Relaxed surfaces of TiMoC2 (R-3m)

Miller indices refer to the conventional cell with roughly a = 3.1 Å, c = 15.2 Å. A slab's termination, or an adsorbate's site, needn't be the most stable one. Unless it was free, the lattice is the bulk crystal's, which may come from another functional.

A (10-14) slab with CO added as an adsorbate (C17Mo8OTi8), relaxed in r2SCAN with the first 16 atoms held:
34
Lattice="6.1043 0 0 0 6.1512 0 0 0 21.2187" pbc="T T F"
C 0 0.012 6.087
C 3.052 0.012 6.087
C 0 3.063 6.066
C 3.052 3.063 6.066
Ti 1.526 4.616 6.189
Ti 4.578 4.616 6.189
Mo 1.526 1.534 6.292
Mo 4.578 1.534 6.292
C 1.526 4.612 8.224
C 4.578 4.612 8.224
C 1.526 1.501 8.25
C 4.578 1.501 8.25
Mo 0 3.094 8.316
Mo 3.052 3.094 8.316
Ti 0 6.093 8.337
Ti 3.052 6.093 8.337
C 0 0.041 10.385
Ti 1.498 1.522 10.397
Ti 4.606 1.521 10.397
Mo 1.406 4.594 10.423
Mo 4.698 4.594 10.423
C 0 3.003 10.507
C 3.052 3.075 10.463
C 3.052 6.134 10.46
Mo 3.052 6.145 12.408
Ti 0 2.995 12.541
Ti 3.052 3.056 12.483
Mo 0 6.065 12.53
C 1.556 1.492 12.61
C 4.548 1.494 12.611
C 1.539 4.564 12.64
C 4.566 4.563 12.639
C 6.102 6.066 14.615
O 6.096 6.039 15.754

A (10-14) slab with CO added as an adsorbate (C17Mo8OTi8), relaxed in r2SCAN with the first 16 atoms held:
34
Lattice="6.1043 0 0 0 6.1512 0 0 0 21.2187" pbc="T T F"
C 0 0.012 6.087
C 3.052 0.012 6.087
C 0 3.063 6.066
C 3.052 3.063 6.066
Ti 1.526 4.616 6.189
Ti 4.578 4.616 6.189
Mo 1.526 1.534 6.292
Mo 4.578 1.534 6.292
C 1.526 4.612 8.224
C 4.578 4.612 8.224
C 1.526 1.501 8.25
C 4.578 1.501 8.25
Mo 0 3.094 8.316
Mo 3.052 3.094 8.316
Ti 0 6.093 8.337
Ti 3.052 6.093 8.337
Ti 1.523 1.562 10.289
Ti 4.586 1.594 10.392
Mo 1.476 4.58 10.416
Mo 4.627 4.576 10.396
C 3.058 0.006 10.471
C 6.099 0.033 10.469
C 0.012 3.037 10.508
C 3.042 3.07 10.497
Mo 3.144 6.098 12.425
Mo 6.005 6.104 12.439
Ti 6.06 3.14 12.549
Ti 3.091 3.152 12.523
C 4.572 1.526 12.671
C 4.577 4.613 12.672
C 1.521 4.652 12.689
C 1.525 1.52 13.142
C 1.551 1.474 14.458
O 1.576 1.441 15.627

A (10-14) slab with CO added as an adsorbate (C17Mo8OTi8), relaxed in r2SCAN with the first 16 atoms held:
34
Lattice="6.1043 0 0 0 6.1512 0 0 0 21.2187" pbc="T T F"
C 0 0.012 6.087
C 3.052 0.012 6.087
C 0 3.063 6.066
C 3.052 3.063 6.066
Ti 1.526 4.616 6.189
Ti 4.578 4.616 6.189
Mo 1.526 1.534 6.292
Mo 4.578 1.534 6.292
C 1.526 4.612 8.224
C 4.578 4.612 8.224
C 1.526 1.501 8.25
C 4.578 1.501 8.25
Mo 0 3.094 8.316
Mo 3.052 3.094 8.316
Ti 0 6.093 8.337
Ti 3.052 6.093 8.337
Ti 1.506 1.579 10.388
Ti 4.599 1.579 10.388
Mo 1.423 4.548 10.413
Mo 4.681 4.548 10.412
C 0 0.038 10.453
C 0 3.008 10.466
C 3.052 3.079 10.488
C 3.052 6.136 10.477
Mo 0 6.124 12.423
Mo 3.052 6.131 12.414
Ti 3.052 3.061 12.504
C 1.536 1.488 12.622
C 4.569 1.488 12.622
Ti 0 3.034 12.612
C 1.528 4.601 12.65
C 4.577 4.601 12.649
C 0.006 2.968 14.79
O 0.01 2.928 15.923
